Relaxed point defects in Sc2TiO5 (Cmc21)

Each is one defect in a periodic cell, named by the atoms that it adds and removes. Nearby atoms may have rearranged, and its site needn't be the most stable one. Unless it was free, the lattice is the bulk crystal's, which may come from another functional.

One O vacancy (O49Sc20Ti10), loosely relaxed in r2SCAN:
79
Lattice="0 -10.1408 0 0 0 10.2424 -9.6099 -5.0704 0" pbc="T T T"
Sc -7.697 -8.754 0.002
Sc -3.84 -8.754 0.003
Sc -5.768 -3.681 0.003
Sc -1.909 -3.68 0.003
Ti -1.983 -6.42 1.25
Ti -7.623 -11.491 1.255
Ti -3.821 -11.507 1.262
Ti -9.606 -6.413 1.26
Ti -5.785 -6.434 1.26
O -5.738 -12.034 1.366
O -3.869 -6.965 1.368
O -7.69 -6.934 1.364
O -1.915 -1.868 1.364
O -3.834 -9.769 1.872
O -7.712 -9.742 1.868
O -0.005 -9.747 1.866
O -5.771 -4.698 1.874
O -1.884 -4.674 1.867
O -7.717 -12.444 3.09
O -9.608 -7.375 3.13
O -5.769 -7.398 3.128
O -1.895 -7.373 3.091
O -3.84 -2.329 3.128
Sc -7.693 -8.178 3.204
Sc -3.837 -8.178 3.2
Sc -0.001 -8.182 3.206
Sc -5.77 -3.106 3.203
Sc -1.913 -3.108 3.202
O -7.691 -9.59 4.662
O -3.83 -9.595 4.659
O 0 -9.597 4.657
O -5.781 -4.524 4.66
O -1.922 -4.519 4.661
O -5.773 -12.161 5.068
Sc -7.692 -11.524 5.119
Sc -3.845 -11.535 5.12
O -7.685 -7.093 5.096
O -3.834 -7.091 5.069
O 0.001 -7.097 5.088
Sc -9.608 -6.464 5.124
Sc -5.762 -6.465 5.118
Sc -1.916 -6.453 5.118
O -1.922 -2.023 5.095
Ti -7.684 -8.778 6.383
Ti -3.837 -8.788 6.381
Ti -0.002 -8.787 6.379
Ti -5.776 -3.716 6.382
Ti -1.927 -3.709 6.383
O -7.69 -13.335 6.485
O -9.608 -8.27 6.486
O -5.753 -8.263 6.485
O -1.919 -8.265 6.485
O -3.854 -3.193 6.485
O -7.684 -10.519 6.987
O -3.849 -10.519 6.993
O -9.609 -5.449 6.995
O -5.76 -5.447 6.993
O -1.923 -5.449 6.986
O -9.609 -12.899 8.24
O -7.683 -7.819 8.235
O -1.922 -2.748 8.235
O -5.776 -12.891 8.253
Sc -7.694 -12.096 8.326
Sc -3.846 -12.112 8.327
O -3.83 -7.822 8.254
Sc -9.608 -7.041 8.32
Sc -5.758 -7.042 8.326
Sc -1.913 -7.025 8.325
O -7.728 -10.68 9.77
O -3.827 -10.691 9.782
O -9.607 -5.617 9.777
O -5.776 -5.618 9.781
O -1.885 -5.607 9.768
O -7.706 -13.169 10.234
Sc 0 -8.756 10.221
O -9.607 -8.107 10.197
O -5.768 -8.127 10.199
O -1.904 -8.094 10.238
O -3.839 -3.06 10.198

One O vacancy (O99Sc40Ti20, charge +2), relaxed in r2SCAN:
159
Lattice="-5.7659 5.0704 10.2424 -7.6879 0 -10.2424 -3.8439 -10.1408 10.2424" pbc="T T T"
O -7.697 0.569 -5.712
O -9.605 -2.012 -5.197
Sc -7.685 -1.376 -5.158
Ti -9.604 -3.7 -3.881
Ti -7.685 1.368 -3.877
O -7.689 -3.172 -3.792
O -9.612 1.88 -3.773
O -9.576 -5.434 -3.274
O -7.688 -0.361 -3.313
O -3.846 -0.374 -3.262
Sc -9.563 -7.001 -1.958
O -9.607 -2.764 -2.022
O -5.781 -2.746 -2.022
O -7.682 2.296 -2.038
O -11.541 2.352 -1.977
Sc -11.531 -1.988 -1.936
Sc -7.697 -1.962 -1.939
Sc -3.861 -1.956 -1.933
O -9.63 -5.632 -0.468
O -11.496 -0.577 -0.482
O -3.86 -0.555 -0.468
O -7.691 -0.549 -0.489
Sc -11.532 -8.635 -0.208
O -9.6 -8.143 -0.08
O -3.878 -3.059 -0.058
O -7.7 -3.044 -0.059
O -9.576 2.013 -0.061
Sc -9.613 -3.69 -0.01
Sc -5.795 -3.692 -0.02
O -11.53 -3.06 -0.048
Sc -11.439 1.331 -0.043
Sc -7.664 1.377 -0.022
Sc -3.851 1.379 -0.014
O -5.761 2.026 -0.048
Ti -9.583 -6.447 1.244
Ti -7.699 -1.356 1.245
Ti -3.879 -1.361 1.25
Ti -13.453 3.303 1.167
O -7.698 -6.958 1.346
O -5.773 -1.871 1.346
O -1.928 -1.932 1.336
Ti -11.528 -1.381 1.255
O -11.523 3.137 1.337
Ti -9.574 3.705 1.25
O -11.532 -7.127 1.351
O -9.609 -1.889 1.352
O -7.679 3.2 1.355
O -11.523 0.366 1.845
O -9.635 -4.721 1.862
O -5.773 -4.698 1.854
O -7.686 0.379 1.853
O -3.821 0.371 1.869
O -9.599 -7.366 3.133
O -11.527 -2.322 3.109
O -7.689 -2.311 3.105
O -3.855 -2.316 3.105
O -9.595 2.746 3.108
O -13.453 2.757 3.071
O -5.762 2.766 3.123
Sc -7.678 -8.177 3.196
Sc -13.446 -3.113 3.19
Sc -9.604 -3.11 3.193
Sc -5.777 -3.107 3.187
Sc -1.966 -3.128 3.198
Sc -11.488 1.94 3.203
Sc -7.673 1.963 3.197
Sc -3.857 1.971 3.205
Sc -11.534 -7.987 3.327
O -7.686 -9.595 4.645
O -5.764 -4.518 4.638
O -1.936 -4.525 4.64
O -11.525 0.544 4.65
O -13.476 -4.517 4.652
O -9.593 -4.516 4.651
O -7.668 0.559 4.662
O -3.882 0.557 4.663
O -11.532 3.052 5.049
O -7.671 -7.095 5.076
O -11.535 -7.03 5.094
Sc -13.502 -6.432 5.149
Sc -9.564 -6.433 5.142
Sc -5.76 -6.449 5.096
O -13.448 -2.023 5.069
O -9.605 -2.021 5.073
O -5.765 -2.02 5.069
Sc -11.526 -1.391 5.111
Sc -7.685 -1.385 5.11
Sc -3.847 -1.387 5.111
O -7.686 3.051 5.085
Sc -9.607 3.682 5.112
Ti -7.683 -8.787 6.363
O -9.62 -8.263 6.449
Ti -13.445 -3.694 6.365
Ti -9.602 -3.698 6.37
Ti -5.764 -3.701 6.356
Ti -11.54 1.359 6.374
Ti -7.699 1.357 6.378
Ti -3.856 1.353 6.378
O -5.762 -8.261 6.475
O -15.376 -3.179 6.476
O -11.528 -3.193 6.469
O -7.682 -3.185 6.466
O -3.838 -3.186 6.459
O -9.608 1.879 6.486
O -5.769 1.915 6.531
O -13.462 -5.432 6.994
O -9.589 -5.438 6.991
O -5.773 -5.44 6.966
O -11.54 -0.371 6.983
O -7.685 -0.37 6.992
O -3.843 -0.373 6.991
O -7.704 -7.822 8.219
O -3.845 -7.748 8.207
O -9.604 -2.76 8.23
O -5.761 -2.771 8.23
O -13.44 -2.745 8.225
Sc -13.443 -7.028 8.306
Sc -9.611 -7.03 8.31
Sc -5.814 -7.001 8.281
Sc -11.519 -1.965 8.311
Sc -7.682 -1.986 8.307
O -7.679 2.356 8.27
Sc -5.767 3.153 8.304
O -13.425 -5.632 9.773
O -9.612 -5.623 9.773
O -5.754 -5.635 9.776
O -11.537 -0.555 9.766
O -7.72 -0.579 9.76
O -5.763 4.575 10.099
O -5.775 -8.142 10.164
Sc -13.441 -3.694 10.221
Sc -9.608 -3.685 10.229
Sc -5.759 -3.693 10.231
O -11.528 -3.05 10.196
O -7.682 -3.065 10.2
Sc -7.782 1.331 10.197
O -5.765 1.927 10.194
Ti -9.609 -6.423 11.492
Ti -5.786 -6.447 11.488
Ti -11.521 -1.361 11.486
Ti -7.683 -1.382 11.494
O -7.676 -6.954 11.595
O -9.609 -1.884 11.598
O -5.762 -1.89 11.591
O -13.479 -4.705 12.104
O -9.603 -4.696 12.108
O -5.727 -4.723 12.107
O -7.69 0.365 12.087
O -11.531 -2.322 13.349
O -7.684 -2.326 13.349
O -5.781 -7.365 13.382
Sc -9.609 -3.107 13.428
O -9.612 -4.524 14.909
O -7.709 -7.089 15.337
O -9.604 -2.024 15.313
Sc -7.677 -1.386 15.341
Sc -9.621 -6.456 15.376
Ti -9.606 -3.677 16.583
O -9.606 -5.406 17.296

One O vacancy (O49Sc20Ti10, charge +2), loosely relaxed in HSE06:
79
Lattice="0 -10.1408 0 0 0 10.2424 -9.6099 -5.0704 0" pbc="T T T"
Ti -9.607 -6.832 1.168
Ti -7.662 -11.524 1.261
Ti -3.858 -11.506 1.259
O -7.688 -7.022 1.347
Ti -1.945 -6.453 1.261
Ti -5.747 -6.435 1.258
O -1.92 -1.951 1.347
O -9.608 -12.196 1.368
O -5.774 -12.034 1.365
O -3.833 -6.962 1.366
O -7.716 -9.801 1.854
O -3.807 -9.789 1.867
O -5.805 -4.719 1.867
O -1.896 -4.729 1.855
O -7.677 -12.434 3.141
O -5.765 -7.404 3.111
O -1.931 -7.362 3.141
O -3.844 -2.332 3.111
O 0.001 -2.285 3.081
Sc -7.656 -8.2 3.214
Sc -3.852 -8.188 3.214
Sc -5.758 -3.117 3.213
Sc -1.952 -3.129 3.214
Sc -9.609 -13.044 3.339
O -0.001 -9.553 4.574
O -7.703 -9.571 4.681
O -3.857 -9.586 4.667
O -5.754 -4.515 4.667
O -1.908 -4.5 4.681
O -5.747 -12.163 5.085
Sc -7.635 -11.493 5.149
Sc -3.833 -11.519 5.119
O -7.701 -7.081 5.062
O -3.862 -7.093 5.084
O 0 -7.025 5.098
Sc -9.608 -6.434 5.115
Sc -5.774 -6.448 5.119
Sc -1.974 -6.421 5.149
O -1.907 -2.01 5.063
Ti -0.002 -8.74 6.347
Ti -7.689 -8.753 6.382
Ti -3.863 -8.785 6.374
Ti -5.75 -3.715 6.374
Ti -1.923 -3.682 6.381
O -7.697 -13.309 6.466
O -5.786 -8.246 6.492
O -1.911 -8.239 6.465
O -3.822 -3.175 6.491
O 0.001 -3.113 6.519
O -7.666 -10.474 7
O -3.839 -10.5 6.987
O -5.771 -5.43 6.987
O -1.944 -5.403 7
O 0.001 -0.314 7.001
O -5.76 -12.89 8.222
O -3.848 -7.82 8.223
O 0 -7.781 8.2
Sc -7.638 -12.079 8.288
Sc -3.848 -12.089 8.317
O -7.708 -7.774 8.271
Sc -9.609 -6.975 8.299
Sc -5.758 -7.019 8.317
Sc -1.97 -7.006 8.288
O -1.9 -2.705 8.271
O -7.672 -10.728 9.788
O -3.85 -10.711 9.795
O -1.931 -5.657 9.788
O -5.751 -5.64 9.796
Sc 0 -8.634 10.048
O 0.001 -0.496 10.106
O -7.687 -13.21 10.172
Sc -7.603 -8.81 10.202
Sc -3.834 -8.776 10.228
O -9.609 -8.192 10.204
O -5.741 -8.136 10.193
O -1.921 -8.136 10.175
Sc -5.775 -3.705 10.228
Sc -2.005 -3.74 10.203
O -3.866 -3.066 10.193

One O vacancy (O49Sc20Ti10, charge +1, atomic moments summing to 0.7 μB), loosely relaxed in HSE06:
79
Lattice="0 -10.1408 0 0 0 10.2424 -9.6099 -5.0704 0" pbc="T T T"
Ti -7.674 -11.518 1.25
Ti -3.849 -11.505 1.259
Ti -9.608 -6.686 1.253
Ti -5.755 -6.434 1.259
Ti -1.931 -6.447 1.251
O -5.774 -12.032 1.364
O 0 -7.097 1.369
O -7.673 -6.991 1.376
O -3.835 -6.961 1.365
O -1.935 -1.921 1.376
O -7.714 -9.796 1.858
O -3.827 -9.783 1.87
O -5.783 -4.713 1.87
O -1.895 -4.725 1.858
O -7.683 -12.443 3.138
O -5.756 -7.403 3.124
O -1.926 -7.372 3.138
O -3.851 -2.332 3.124
O 0.001 -2.307 3.143
Sc -7.665 -8.191 3.213
Sc -3.847 -8.185 3.211
Sc -5.762 -3.114 3.211
Sc -1.944 -3.12 3.213
Sc 0 -8.011 3.311
O -0.001 -9.563 4.578
O -7.686 -9.578 4.678
O -3.848 -9.588 4.669
O -5.764 -4.517 4.669
O -1.926 -4.507 4.678
O -5.753 -12.163 5.084
Sc -7.644 -11.5 5.146
Sc -3.837 -11.525 5.124
O -7.691 -7.086 5.076
O -3.855 -7.093 5.084
O 0.001 -7.037 5.083
Sc -5.771 -6.454 5.124
Sc -9.608 -6.446 5.112
Sc -1.964 -6.43 5.146
O -1.917 -2.015 5.076
Ti -0.002 -8.761 6.346
Ti -7.695 -8.76 6.386
Ti -3.858 -8.787 6.377
Ti -5.757 -3.716 6.377
Ti -1.919 -3.69 6.387
O -7.696 -13.313 6.469
O -5.771 -8.252 6.49
O -9.609 -8.217 6.497
O -1.911 -8.243 6.469
O -3.837 -3.181 6.49
O -7.678 -10.486 6.999
O -3.843 -10.503 6.991
O -5.766 -5.433 6.991
O -1.93 -5.416 6.998
O 0.001 -0.326 6.964
O -5.764 -12.891 8.234
O -7.692 -7.787 8.245
O -3.844 -7.821 8.234
O 0.001 -7.798 8.208
O -1.916 -2.718 8.245
Sc -7.657 -12.089 8.303
Sc -3.845 -12.099 8.323
Sc -9.608 -6.975 8.334
Sc -5.762 -7.028 8.323
Sc -1.95 -7.018 8.303
O -7.693 -10.713 9.787
O -3.855 -10.705 9.795
O -5.747 -5.634 9.794
O -1.913 -5.642 9.787
O -9.609 -5.586 9.884
Sc 0 -8.716 10.065
O -9.608 -8.139 10.141
O -7.689 -13.208 10.181
Sc -7.661 -8.775 10.215
Sc -3.842 -8.768 10.236
O -5.757 -8.131 10.196
O -1.919 -8.136 10.18
Sc -5.767 -3.697 10.236
Sc -1.947 -3.704 10.215
O -3.85 -3.062 10.196

One O vacancy (O49Sc20Ti10), relaxed in HSE06:
79
Lattice="0 -10.1408 0 0 0 10.2424 -9.6099 -5.0704 0" pbc="T T T"
Ti -7.685 -11.505 1.248
Ti -3.842 -11.498 1.256
Ti -5.764 -6.427 1.256
Ti -1.922 -6.436 1.25
Ti 0.001 -1.445 1.298
O -9.608 -12.08 1.372
O -5.768 -12.028 1.365
O -7.674 -6.965 1.38
O -3.84 -6.957 1.366
O -1.934 -1.896 1.381
O -7.705 -9.779 1.861
O -3.855 -9.776 1.866
O -5.756 -4.706 1.867
O -1.903 -4.709 1.862
O -7.688 -12.46 3.124
O -5.758 -7.4 3.125
O -1.92 -7.39 3.122
O -3.85 -2.329 3.125
O 0.001 -2.288 3.138
Sc -9.609 -13.213 3.221
Sc -7.676 -8.18 3.207
Sc -3.841 -8.183 3.204
Sc -5.768 -3.112 3.204
Sc -1.933 -3.109 3.207
O -9.607 -14.654 4.626
O -7.693 -9.586 4.667
O -3.845 -9.592 4.665
O -5.766 -4.52 4.665
O -1.92 -4.516 4.667
O -5.764 -12.164 5.079
Sc -7.679 -11.522 5.125
Sc -3.842 -11.531 5.122
O -7.687 -7.093 5.081
O -3.844 -7.094 5.079
O 0 -7.084 5.074
Sc -5.765 -6.46 5.122
Sc -1.93 -6.451 5.125
Sc -9.608 -6.449 5.118
O -1.921 -2.023 5.081
Ti -7.697 -8.776 6.382
Ti -3.85 -8.787 6.376
Ti -0.003 -8.771 6.366
Ti -5.765 -3.715 6.376
Ti -1.917 -3.706 6.383
O -7.687 -13.323 6.478
O -5.764 -8.257 6.485
O -1.92 -8.255 6.476
O -9.609 -8.247 6.488
O -3.843 -3.185 6.485
O -7.688 -10.502 6.989
O -3.845 -10.507 6.988
O -5.764 -5.437 6.987
O -1.92 -5.432 6.988
O -0.003 -0.347 6.972
O -9.609 -12.884 8.216
O -5.766 -12.892 8.236
O -7.683 -7.8 8.234
O -3.841 -7.821 8.235
O -1.925 -2.733 8.233
Sc -7.683 -12.102 8.318
Sc -3.845 -12.103 8.323
Sc -9.608 -6.997 8.345
Sc -5.761 -7.032 8.323
Sc -1.923 -7.031 8.318
O -7.694 -10.695 9.784
O -3.846 -10.695 9.788
O -9.609 -5.596 9.818
O -5.756 -5.624 9.788
O -1.915 -5.625 9.784
O -9.608 -8.128 10.139
Sc -9.608 -13.838 10.204
O -7.685 -13.186 10.19
Sc -7.688 -8.753 10.23
Sc -3.842 -8.755 10.24
O -5.763 -8.12 10.196
O -1.922 -8.115 10.191
Sc -5.766 -3.684 10.241
Sc -1.92 -3.684 10.23
O -3.843 -3.05 10.197

One interstitial O atom (O51Sc20Ti10, charge +2), loosely relaxed in r2SCAN:
81
Lattice="0 -10.1408 0 0 0 10.2424 -9.6099 -5.0704 0" pbc="T T T"
Ti -7.627 -11.482 1.227
Ti -3.829 -11.498 1.239
Ti -9.589 -6.685 1.182
Ti -5.75 -6.426 1.241
Ti -1.964 -6.4 1.23
O -9.603 -12.018 1.315
O -5.751 -12.014 1.334
O -7.676 -6.984 1.34
O -3.839 -6.945 1.335
O -1.911 -1.924 1.329
O -7.668 -9.758 1.825
O -1.931 -4.679 1.826
O -3.801 -9.765 1.855
O -5.782 -4.695 1.854
O -0.18 -9.859 1.989
O -7.664 -12.366 3.106
O -9.592 -7.459 3.068
O -5.743 -7.394 3.1
O -1.929 -7.256 3.11
O -3.845 -2.317 3.1
Sc -9.602 -12.969 3.16
Sc -7.638 -8.215 3.186
Sc -3.829 -8.164 3.187
Sc -5.758 -3.101 3.186
Sc -1.947 -3.131 3.183
O -0.809 -9.891 3.325
O -9.268 -14.799 4.25
O -3.806 -9.582 4.639
O -5.766 -4.515 4.64
O -7.715 -9.613 4.653
O -1.881 -4.523 4.655
O -5.754 -12.164 5.079
Sc -7.652 -11.533 5.14
Sc -3.835 -11.519 5.093
O 0 -7.188 5.1
O -7.669 -7.123 5.059
O -3.841 -7.09 5.08
Sc -9.591 -6.569 5.088
Sc -5.76 -6.452 5.093
Sc -1.946 -6.445 5.139
O -1.914 -2.026 5.056
Ti -7.671 -8.782 6.365
Ti -3.866 -8.789 6.362
Ti -5.73 -3.723 6.361
Ti -1.918 -3.698 6.368
Ti -9.606 -13.734 6.533
O -7.695 -13.341 6.481
O -5.767 -8.276 6.469
O -1.904 -8.263 6.479
O -9.596 -8.216 6.477
O -3.823 -3.201 6.469
O -0.004 -0.318 6.848
O -7.689 -10.516 6.989
O -3.854 -10.515 6.968
O -5.751 -5.448 6.969
O -1.907 -5.431 6.99
O -9.604 -12.894 8.235
O -5.748 -12.896 8.216
O -7.699 -7.787 8.226
O -3.849 -7.82 8.214
O -1.89 -2.7 8.226
Sc -7.609 -12.088 8.315
Sc -3.836 -12.089 8.302
Sc -9.594 -6.959 8.288
Sc -5.761 -7.022 8.304
Sc -1.988 -7.008 8.31
O -7.621 -10.685 9.746
O -1.958 -5.608 9.746
O -3.819 -10.692 9.766
O -5.756 -5.623 9.768
O -9.532 -5.589 9.875
O -7.693 -13.19 10.187
Sc -7.631 -8.759 10.189
Sc -3.838 -8.763 10.222
Sc -0.01 -8.692 10.206
O -9.601 -8.13 10.173
O -5.746 -8.122 10.176
O -1.917 -8.108 10.17
Sc -5.761 -3.693 10.221
Sc -1.962 -3.681 10.187
O -3.851 -3.051 10.17

One interstitial O atom (O51Sc20Ti10, charge +1, atomic moments summing to 0.9 μB), loosely relaxed in r2SCAN:
81
Lattice="0 -10.1408 0 0 0 10.2424 -9.6099 -5.0704 0" pbc="T T T"
Ti -7.632 -11.483 1.231
Ti -3.806 -11.503 1.242
Ti -9.579 -6.433 1.227
Ti -5.745 -6.429 1.242
Ti -1.929 -6.413 1.23
O -9.587 -11.995 1.324
O -5.735 -12.016 1.342
O -3.826 -6.949 1.342
O -7.672 -6.943 1.354
O -1.885 -1.874 1.354
O -9.585 -14.809 1.827
O -7.661 -9.755 1.84
O -1.903 -4.686 1.84
O -3.811 -9.769 1.855
O -5.749 -4.696 1.857
Sc -9.586 -13.161 3.073
O -7.665 -12.409 3.085
O -9.584 -7.396 3.119
O -5.736 -7.404 3.107
O -1.898 -7.338 3.086
O -3.822 -2.338 3.107
Sc -7.658 -8.196 3.184
Sc -3.812 -8.184 3.183
Sc -5.749 -3.11 3.183
Sc -1.9 -3.13 3.185
O -8.9 -14.826 4.363
O -0.66 -9.757 4.363
O -7.711 -9.634 4.635
O -3.781 -9.61 4.642
O -1.845 -4.569 4.636
O -5.777 -4.537 4.641
O -9.582 -12.353 5.084
O -5.751 -12.18 5.075
Sc -7.668 -11.565 5.107
Sc -3.824 -11.551 5.1
O -7.642 -7.159 5.087
O -3.806 -7.113 5.076
Sc -9.583 -6.61 5.143
Sc -5.732 -6.478 5.099
Sc -1.888 -6.502 5.109
O -1.914 -2.093 5.087
Ti -7.646 -8.811 6.357
Ti -3.829 -8.813 6.366
Ti -5.73 -3.74 6.365
Ti -1.911 -3.745 6.357
O -7.664 -13.356 6.511
O -9.582 -8.274 6.471
O -5.732 -8.304 6.468
O -1.889 -8.288 6.512
O -3.822 -3.236 6.469
Ti -9.581 -13.754 6.571
O -9.581 -5.414 6.883
O -7.668 -10.547 6.964
O -3.826 -10.542 6.971
O -5.734 -5.469 6.97
O -1.886 -5.481 6.967
O -9.581 -12.87 8.232
O -5.721 -12.901 8.229
O -7.67 -7.826 8.215
O -3.835 -7.833 8.228
O -1.884 -2.758 8.215
Sc -7.593 -12.083 8.328
Sc -3.805 -12.118 8.312
Sc -9.582 -7.026 8.308
Sc -5.749 -7.044 8.312
Sc -1.961 -7.017 8.329
O -9.579 -5.6 9.742
O -7.632 -10.668 9.752
O -3.804 -10.696 9.763
O -5.748 -5.623 9.762
O -1.924 -5.599 9.752
Sc -9.585 -13.814 10.241
O -7.661 -13.179 10.178
Sc -3.825 -8.763 10.23
Sc -7.662 -8.738 10.221
O -9.584 -8.089 10.185
O -5.744 -8.118 10.194
O -1.899 -8.11 10.177
Sc -5.737 -3.69 10.231
Sc -1.896 -3.669 10.222
O -3.815 -3.05 10.194

One interstitial O atom (O101Sc40Ti20, charge -2), relaxed in r2SCAN:
161
Lattice="-5.7659 5.0704 10.2424 -7.6879 0 -10.2424 -3.8439 -10.1408 10.2424" pbc="T T T"
O -7.663 0.386 -8.376
O -7.689 0.541 -5.589
O -9.623 -2.002 -5.178
Sc -7.686 -1.411 -5.129
Ti -9.606 -3.685 -3.87
Ti -7.683 1.348 -3.869
O -9.607 1.87 -3.763
O -7.767 -3.099 -3.699
O -9.527 -5.435 -3.265
O -7.673 -0.363 -3.245
O -3.834 -0.357 -3.246
O -5.762 -2.779 -2.015
O -9.644 -2.742 -1.98
O -11.515 2.316 -1.991
O -7.681 2.329 -2.003
Sc -9.592 -7.029 -1.946
Sc -11.554 -1.966 -1.936
Sc -7.669 -1.985 -1.932
Sc -3.853 -1.983 -1.928
O -9.614 -5.617 -0.483
O -11.543 -0.546 -0.49
O -7.675 -0.541 -0.466
O -3.846 -0.543 -0.465
O -9.602 -8.114 -0.055
O -11.551 -3.064 -0.054
Sc -11.52 -8.761 -0.009
Sc -9.615 -3.677 -0.023
Sc -5.764 -3.678 -0.048
O -7.689 -3.055 -0.045
O -3.839 -3.05 -0.032
Sc -11.519 1.391 0.019
Sc -7.682 1.396 0.002
Sc -3.839 1.391 -0.007
O -9.6 2.02 -0.032
O -5.758 2.025 -0.043
Ti -9.604 -6.43 1.239
Ti -11.537 -1.395 1.214
Ti -7.688 -1.358 1.244
Ti -3.83 -1.361 1.25
O -7.684 -6.939 1.347
O -9.613 -1.89 1.329
O -5.769 -1.871 1.348
Ti -13.411 3.694 1.299
Ti -9.634 3.698 1.295
O -11.527 -6.943 1.353
O -1.92 -1.876 1.357
O -11.52 3.167 1.374
O -7.676 3.192 1.357
O -5.77 -4.692 1.844
O -11.529 0.325 1.85
O -9.613 -4.699 1.852
O -7.709 0.375 1.874
O -3.836 0.382 1.866
O -9.601 -7.394 3.106
O -11.536 -2.326 3.061
O -7.7 -2.313 3.103
O -3.849 -2.312 3.109
O -13.458 2.801 3.101
O -9.594 2.802 3.101
O -5.763 2.765 3.109
Sc -11.523 -8.179 3.195
Sc -7.676 -8.174 3.19
Sc -13.453 -3.11 3.199
Sc -9.616 -3.111 3.195
Sc -5.775 -3.096 3.182
Sc -1.907 -3.107 3.214
Sc -7.7 1.958 3.216
Sc -3.846 1.969 3.194
Sc -11.526 1.73 3.342
O -7.684 -9.596 4.649
O -13.46 -4.552 4.622
O -9.614 -4.55 4.621
O -5.793 -4.515 4.638
O -2.179 -4.497 4.671
O -12.68 0.587 4.672
O -10.381 0.585 4.672
O -7.432 0.572 4.676
O -3.846 0.553 4.651
Sc -11.533 -1.15 4.923
O -11.523 -7.095 5.069
O -7.673 -7.087 5.065
Sc -13.446 -6.471 5.124
Sc -9.599 -6.47 5.118
Sc -5.75 -6.449 5.11
O -13.432 -2.074 5.059
O -9.636 -2.076 5.058
O -5.796 -2.014 5.064
Sc -7.732 -1.352 5.103
Sc -3.866 -1.387 5.107
O -11.529 3.033 5.094
O -7.677 3.065 5.068
Sc -9.61 3.662 5.115
Ti -11.532 1.284 6.158
Ti -13.423 -3.698 6.334
Ti -9.641 -3.7 6.331
Ti -7.677 -8.788 6.368
Ti -5.789 -3.691 6.357
Ti -7.695 1.384 6.378
Ti -3.852 1.364 6.378
O -9.601 -8.268 6.477
O -5.753 -8.254 6.47
O -11.533 -3.268 6.485
O -15.371 -3.178 6.463
O -7.699 -3.175 6.465
O -3.877 -3.158 6.488
O -5.743 1.914 6.505
O -9.527 1.973 6.547
O -11.531 -0.414 6.908
O -13.459 -5.452 6.969
O -9.59 -5.453 6.967
O -5.758 -5.436 6.976
O -7.771 -0.367 6.979
O -3.867 -0.371 6.98
O -7.679 -7.811 8.236
O -3.833 -7.807 8.229
O -13.45 -2.755 8.218
O -9.621 -2.754 8.222
O -5.796 -2.745 8.237
Sc -11.536 -1.951 8.247
Sc -13.447 -7.021 8.322
Sc -9.604 -7.025 8.307
Sc -5.758 -7.031 8.307
Sc -7.715 -1.953 8.301
O -7.651 2.328 8.277
Sc -5.745 3.12 8.337
O -11.527 -0.551 9.742
O -13.465 -5.622 9.777
O -9.616 -5.615 9.768
O -5.77 -5.621 9.764
O -7.688 -0.537 9.768
O -5.736 4.525 9.785
O -5.757 -8.122 10.191
Sc -13.448 -3.693 10.219
Sc -9.627 -3.678 10.22
Sc -5.791 -3.683 10.223
O -11.537 -3.044 10.186
O -7.707 -3.047 10.188
Sc -7.673 1.407 10.242
O -5.748 2.024 10.223
Ti -9.62 -6.427 11.499
Ti -5.762 -6.433 11.492
Ti -11.531 -1.353 11.465
Ti -7.687 -1.352 11.485
O -7.683 -6.944 11.596
O -9.611 -1.867 11.589
O -5.779 -1.89 11.575
O -13.455 -4.683 12.101
O -9.611 -4.685 12.101
O -5.773 -4.699 12.095
O -7.663 0.375 12.115
O -5.761 -7.397 13.349
O -7.681 -2.31 13.346
Sc -9.601 -3.09 13.436
O -11.523 -2.312 13.35
O -9.606 -4.517 14.884
O -7.683 -7.089 15.311
O -9.587 -2.009 15.313
Sc -7.648 -1.349 15.346
Sc -9.603 -6.454 15.364
Ti -9.587 -3.695 16.605
O -9.59 -5.429 17.227
